Relaxed structures: R-3m RbNdSe2(10-14) on Pn-3m Cu2O(110)

2 cells of RbNdSe2(10-14) on 3 of Cu2O(110), with [1-210] along [001]; the film is strained by −2.4% and −4.1% in the plane and +1.6% along its normal. The learned potential PET-MAD placed the film on the substrate, for up to three pairs of terminations. DFT then relaxed up to 6 Å on each side of the interface, with the rest of the substrate held and the rest of the film rigid, and the same atoms of each slab alone.

The interface (96 Cu, 12 Nd, 48 O, 12 Rb and 24 Se atoms), relaxed in r2SCAN+rVV10:
192
Lattice="4.2398 0 0 0 17.9879 0 0 0 56" pbc="T T F"
Cu 1.817 3.002 7.408
Cu 1.817 8.998 7.408
Cu 1.817 14.994 7.408
O 2.245 0.005 8.091
O 0.049 3.002 8.061
O 2.245 6.001 8.091
O 0.049 8.998 8.061
O 2.245 11.997 8.091
O 0.049 14.994 8.061
Cu 3.363 1.411 8.22
Cu 3.365 4.595 8.224
Cu 3.363 7.407 8.22
Cu 3.365 10.591 8.224
Cu 3.363 13.403 8.22
Cu 3.365 16.587 8.224
Cu 1.143 0.005 9.538
Cu 1.143 6.001 9.538
Cu 1.143 11.997 9.538
Cu 0.923 2.997 9.724
Cu 0.923 8.993 9.724
Cu 0.923 14.989 9.724
O 0.05 0.005 11.038
O 0.05 6.001 11.038
O 0.05 11.997 11.038
Cu 3.24 1.518 11.081
O 2.153 3.004 11.104
Cu 3.244 4.486 11.075
Cu 3.24 7.514 11.081
O 2.153 9 11.104
Cu 3.244 10.482 11.075
Cu 3.24 13.51 11.081
O 2.153 14.996 11.104
Cu 3.244 16.478 11.075
Cu 1.06 0 12.56
Cu 1.06 2.998 12.56
Cu 1.06 5.996 12.56
Cu 1.06 8.994 12.56
Cu 1.06 11.992 12.56
Cu 1.06 14.99 12.56
O 2.12 0 14.058
Cu 3.18 1.499 14.058
O 0 2.998 14.058
Cu 3.18 4.497 14.058
O 2.12 5.996 14.058
Cu 3.18 7.495 14.058
O 0 8.994 14.058
Cu 3.18 10.493 14.058
O 2.12 11.992 14.058
Cu 3.18 13.491 14.058
O 0 14.99 14.058
Cu 3.18 16.489 14.058
Cu 1.06 0 15.557
Cu 1.06 2.998 15.557
Cu 1.06 5.996 15.557
Cu 1.06 8.994 15.557
Cu 1.06 11.992 15.557
Cu 1.06 14.99 15.557
O 0 0 17.056
Cu 3.18 1.499 17.056
O 2.12 2.998 17.056
Cu 3.18 4.497 17.056
O 0 5.996 17.056
Cu 3.18 7.495 17.056
O 2.12 8.994 17.056
Cu 3.18 10.493 17.056
O 0 11.992 17.056
Cu 3.18 13.491 17.056
O 2.12 14.99 17.056
Cu 3.18 16.489 17.056
Cu 1.06 0 18.555
Cu 1.06 2.998 18.555
Cu 1.06 5.996 18.555
Cu 1.06 8.994 18.555
Cu 1.06 11.992 18.555
Cu 1.06 14.99 18.555
O 2.12 0 20.055
Cu 3.18 1.499 20.055
O 0 2.998 20.055
Cu 3.18 4.497 20.055
O 2.12 5.996 20.055
Cu 3.18 7.495 20.055
O 0 8.994 20.055
Cu 3.18 10.493 20.055
O 2.12 11.992 20.055
Cu 3.18 13.491 20.055
O 0 14.99 20.055
Cu 3.18 16.489 20.055
Cu 1.06 0 21.553
Cu 1.06 2.998 21.553
Cu 1.06 5.996 21.553
Cu 1.06 8.994 21.553
Cu 1.06 11.992 21.553
Cu 1.06 14.99 21.553
O 0 0 23.052
Cu 3.18 1.499 23.052
O 2.12 2.998 23.052
Cu 3.18 4.497 23.052
O 0 5.996 23.052
Cu 3.18 7.495 23.052
O 2.12 8.994 23.052
Cu 3.18 10.493 23.052
O 0 11.992 23.052
Cu 3.18 13.491 23.052
O 2.12 14.99 23.052
Cu 3.18 16.489 23.052
Cu 1.06 0 24.552
Cu 1.06 2.998 24.552
Cu 1.06 5.996 24.552
Cu 1.06 8.994 24.552
Cu 1.06 11.992 24.552
Cu 1.06 14.99 24.552
O 2.368 0.063 25.832
Cu 3.134 7.499 25.828
O 3.973 9.133 25.816
O 2.28 5.871 25.922
Cu 3.274 16.44 25.868
Cu 3.442 1.543 26.01
Cu 2.907 10.627 26.005
O 4.195 14.854 26.015
Cu 3.403 4.426 26.065
Cu 2.985 13.47 26.143
O 0.306 3 26.253
O 1.791 12.068 26.258
Cu 0.921 9.078 27.202
Cu 1.155 17.917 27.201
Cu 1.193 5.909 27.392
Cu 0.885 14.894 27.621
Cu 1.302 2.971 27.837
Cu 0.803 12.169 27.871
O 2.263 9.013 28.426
O 4.073 17.81 28.459
Cu 3.294 7.526 28.564
Cu 2.884 16.416 28.622
Cu 3.133 1.37 28.745
O 0.024 6.004 28.794
Cu 3.238 10.555 28.764
Cu 3.203 4.481 28.881
Cu 2.909 13.556 29.066
O 1.843 15.04 29.16
O 2.367 2.918 29.402
O 3.984 12.086 29.442
Cu 0.996 0.217 29.874
Cu 1.344 9.308 30.006
Cu 1.032 5.31 30.186
Nd 3.381 2.625 31.653
Nd 3.422 11.747 31.791
Rb 3.405 16.008 31.797
Se 1.324 0.642 32.045
Rb 3.361 7.2 32.186
Se 1.206 9.681 32.178
Se 1.317 4.628 32.287
Se 1.29 13.628 32.299
Se 3.388 2.555 34.785
Se 3.392 11.529 34.935
Nd 1.272 13.498 35.217
Rb 1.268 0.034 35.322
Nd 1.267 4.479 35.295
Rb 1.271 9.081 35.406
Se 3.389 6.51 35.519
Se 3.39 15.536 35.514
Se 1.271 4.345 38.223
Se 1.271 13.338 38.223
Rb 3.388 1.903 38.472
Nd 3.388 6.397 38.472
Rb 3.388 10.897 38.472
Nd 3.388 15.391 38.472
Se 1.266 8.454 38.721
Se 1.266 17.448 38.721
Se 3.391 6.274 41.453
Se 3.391 15.268 41.453
Rb 1.268 3.832 41.702
Nd 1.268 8.327 41.702
Rb 1.268 12.826 41.702
Nd 1.268 17.321 41.702
Se 3.385 1.389 41.952
Se 3.385 10.383 41.952
Se 1.269 8.31 44.758
Se 1.269 17.304 44.758
Nd 3.387 1.323 44.995
Rb 3.389 5.871 45.009
Nd 3.387 10.317 44.995
Rb 3.389 14.865 45.009
Se 1.264 3.391 45.137
Se 1.264 12.385 45.137
Se 3.388 1.411 48.003
Se 3.388 10.405 48.003
Nd 1.266 3.482 48.058
Nd 1.266 12.476 48.058
Se 3.385 5.383 48.492
Rb 1.27 7.912 48.459
Se 3.385 14.377 48.492
Rb 1.27 16.906 48.459

The strained slab of R-3m RbNdSe2(10-14) alone (12 Nd, 12 Rb and 24 Se atoms), relaxed in r2SCAN+rVV10:
48
Lattice="4.2398 0 0 0 17.9879 0 0 0 30.24" pbc="T T F"
Se 1.258 0.605 6.817
Rb 3.378 7.036 6.766
Se 1.258 9.6 6.817
Rb 3.378 16.029 6.756
Nd 3.378 2.475 7.309
Se 1.258 4.524 7.303
Nd 3.378 11.47 7.309
Se 1.258 13.518 7.303
Se 3.378 2.54 10.158
Se 3.378 11.534 10.158
Rb 1.258 0.025 10.265
Nd 1.258 4.589 10.282
Rb 1.258 9.02 10.266
Nd 1.258 13.584 10.282
Se 3.378 6.563 10.518
Se 3.378 15.557 10.518
Se 1.26 4.455 13.267
Se 1.26 13.449 13.267
Rb 3.377 2.014 13.516
Nd 3.377 6.508 13.516
Rb 3.377 11.008 13.516
Nd 3.377 15.502 13.516
Se 1.254 8.565 13.765
Se 1.254 17.558 13.765
Se 3.379 6.385 16.497
Se 3.379 15.379 16.497
Rb 1.257 3.943 16.746
Nd 1.257 8.438 16.746
Rb 1.257 12.937 16.746
Nd 1.257 17.432 16.746
Se 3.374 1.5 16.996
Se 3.374 10.494 16.996
Se 1.258 8.421 19.802
Se 1.258 17.415 19.802
Nd 3.376 1.434 20.039
Nd 3.376 10.428 20.039
Rb 3.378 5.982 20.053
Rb 3.378 14.976 20.053
Se 1.253 3.502 20.181
Se 1.253 12.496 20.181
Se 3.377 1.522 23.047
Se 3.377 10.516 23.047
Nd 1.255 3.593 23.102
Nd 1.255 12.587 23.102
Se 3.374 5.494 23.536
Rb 1.259 8.023 23.503
Se 3.374 14.488 23.536
Rb 1.259 17.017 23.503
